Relaxed structures from a DFT study of one Pb atom on free-standing pristine monolayer 1T-TiS2

They can include metastable forms and reference structures, such as a clean host or a free molecule. Learned potentials proposed many of the starting structures, and made any amorphous part.

A slab (PbS32Ti16, net moment 1 μB), relaxed in r2SCAN+rVV10:
49
Lattice="13.645 0 0 -6.8225 11.8169 0 0 0 17" pbc="T T F"
S 4.298 2.47 6.233
S 11.053 2.473 6.232
S -0.858 5.412 6.231
S 2.565 5.412 6.231
S 5.981 5.381 6.233
S 9.375 5.381 6.235
S 7.68 8.335 6.192
S 0.853 8.378 6.23
S -4.231 11.338 6.192
S -0.826 11.347 6.234
S 2.533 11.35 6.231
S 5.938 11.343 6.197
S 0.853 2.448 6.258
S 7.676 2.461 6.264
S -2.567 8.374 6.252
S 4.276 8.376 6.258
Ti 7.669 10.339 7.432
Ti 2.632 1.523 7.604
Ti 12.712 1.529 7.605
Ti 0.85 4.444 7.628
Ti 5.967 7.294 7.605
Ti 9.382 7.3 7.607
Ti -0.851 7.385 7.626
Ti 2.553 7.386 7.626
Ti -2.489 10.385 7.605
Ti 4.178 10.391 7.604
Ti 5.995 1.493 7.696
Ti 9.348 1.495 7.695
Ti -2.555 4.438 7.666
Ti 4.252 4.435 7.665
Ti 7.673 4.402 7.697
Ti 0.845 10.331 7.665
S 0.851 0.504 9.022
S 0.849 6.403 9.048
S -4.255 9.35 9.023
S 5.959 9.35 9.02
S 4.255 0.49 9.063
S 7.67 0.488 9.099
S 11.087 0.491 9.062
S -0.857 3.445 9.054
S 2.556 3.445 9.055
S 5.959 3.452 9.096
S 9.382 3.453 9.099
S -2.565 6.405 9.057
S 4.264 6.404 9.054
S 7.672 6.408 9.063
S -0.859 9.359 9.056
S 2.558 9.359 9.053
Pb 7.669 10.341 10.808

A slab (PbS32Ti16, net moment 1 μB), relaxed in r2SCAN+rVV10:
49
Lattice="13.645 0 0 -6.8225 11.8169 0 0 0 17" pbc="T T F"
S 0.877 2.464 6.206
S 4.289 2.474 6.213
S 7.65 2.477 6.21
S 11.065 2.467 6.208
S -0.851 5.42 6.207
S 2.568 5.411 6.215
S 5.972 5.389 6.213
S 9.372 5.412 6.217
S 4.275 8.349 6.206
S 7.67 8.348 6.207
S -2.556 8.369 6.209
S 0.851 8.369 6.207
S -4.247 11.34 6.207
S -0.853 11.335 6.216
S 2.543 11.343 6.207
S 5.974 11.323 6.214
Ti -0.854 1.542 7.529
Ti -5.92 10.309 7.534
Ti 4.208 10.316 7.526
Ti 2.651 1.533 7.596
Ti 9.277 1.537 7.592
Ti -2.564 4.454 7.613
Ti 0.853 4.458 7.614
Ti 5.967 7.276 7.596
Ti -4.249 7.376 7.617
Ti -0.858 7.388 7.614
Ti 2.54 7.378 7.612
Ti -2.543 10.335 7.615
Ti 0.828 10.332 7.613
Ti 5.967 1.473 7.672
Ti 4.254 4.435 7.669
Ti 7.679 4.438 7.671
S 0.867 0.505 9.031
S 4.258 0.494 9.048
S 7.674 0.494 9.044
S 11.068 0.503 9.028
S -0.856 3.438 9.019
S 2.553 3.449 9.044
S 9.379 3.448 9.045
S -2.561 6.404 9.038
S 0.848 6.405 9.036
S 4.259 6.405 9.043
S 7.671 6.405 9.047
S 5.967 9.338 9.03
S -4.277 9.363 9.024
S -0.856 9.357 9.038
S 2.565 9.363 9.018
S 5.964 3.45 9.068
Pb 5.965 11.327 10.794

A slab (PbS32Ti16, net moment 1 μB), relaxed in r2SCAN+rVV10:
49
Lattice="13.645 0 0 -6.8225 11.8169 0 0 0 17" pbc="T T F"
S 0.921 2.454 6.192
S 4.325 2.463 6.237
S 7.683 2.465 6.233
S 11.088 2.459 6.196
S 2.628 5.404 6.234
S 9.38 5.405 6.232
S -2.53 8.346 6.232
S 0.895 8.346 6.233
S 4.309 8.314 6.235
S 7.704 8.315 6.236
S -0.818 11.311 6.232
S 6.009 11.267 6.192
S -0.818 5.383 6.258
S 6.005 5.394 6.266
S -4.237 11.307 6.252
S 2.605 11.309 6.259
Ti -0.825 1.46 7.43
Ti 2.663 1.5 7.607
Ti 9.332 1.505 7.606
Ti 0.962 4.46 7.603
Ti 11.037 4.464 7.606
Ti -0.821 7.377 7.629
Ti 4.297 10.231 7.607
Ti 7.709 10.235 7.609
Ti -2.523 10.319 7.626
Ti 0.88 10.317 7.628
Ti 5.999 1.448 7.667
Ti 4.325 4.427 7.698
Ti 7.678 4.43 7.697
Ti 6.004 7.336 7.698
Ti -4.227 7.375 7.668
Ti 2.585 7.372 7.669
S 0.896 0.467 9.023
S 11.112 0.469 9.021
S -0.82 3.437 9.018
S -0.821 9.337 9.049
S 4.292 0.476 9.057
S 7.71 0.477 9.055
S 2.584 3.425 9.063
S 6 3.423 9.101
S 9.418 3.426 9.063
S -2.527 6.379 9.055
S 0.885 6.378 9.055
S 4.289 6.386 9.098
S 7.712 6.388 9.102
S -4.235 9.339 9.059
S 2.594 9.338 9.056
S 6.002 9.343 9.066
Pb -0.821 1.464 10.808

A slab (PbS32Ti16, net moment 1 μB), relaxed in r2SCAN+rVV10:
49
Lattice="13.645 0 0 -6.8225 11.8169 0 0 0 17" pbc="T T F"
S 0.888 2.47 6.233
S 7.641 2.472 6.232
S -0.845 5.412 6.231
S 2.569 5.382 6.233
S 5.965 5.382 6.235
S 9.375 5.412 6.23
S 4.269 8.336 6.192
S -2.558 8.377 6.231
S -4.237 11.347 6.234
S -0.879 11.35 6.231
S 2.527 11.344 6.196
S 6.003 11.339 6.192
S 11.088 2.449 6.258
S 4.265 2.462 6.264
S 0.864 8.377 6.258
S 7.667 8.376 6.252
Ti 4.258 10.344 7.43
Ti -0.776 1.524 7.606
Ti 9.297 1.526 7.604
Ti -2.562 4.438 7.626
Ti 2.557 7.296 7.604
Ti 5.969 7.3 7.607
Ti -4.26 7.386 7.626
Ti -0.863 7.384 7.629
Ti -5.898 10.381 7.607
Ti 0.765 10.384 7.605
Ti 2.582 1.493 7.696
Ti 5.938 1.496 7.696
Ti 0.841 4.439 7.666
Ti 4.261 4.399 7.697
Ti 7.679 4.441 7.665
Ti -2.566 10.336 7.666
S 11.085 0.503 9.021
S -2.563 6.403 9.048
S 5.979 9.35 9.022
S 2.548 9.351 9.02
S 0.844 0.491 9.064
S 4.258 0.487 9.1
S 7.676 0.491 9.062
S -0.856 3.445 9.055
S 9.377 3.445 9.053
S 2.548 3.452 9.096
S 5.97 3.453 9.099
S 0.853 6.404 9.054
S 4.26 6.409 9.063
S 7.668 6.404 9.056
S -4.271 9.358 9.057
S -0.854 9.359 9.054
Pb 4.259 10.341 10.808
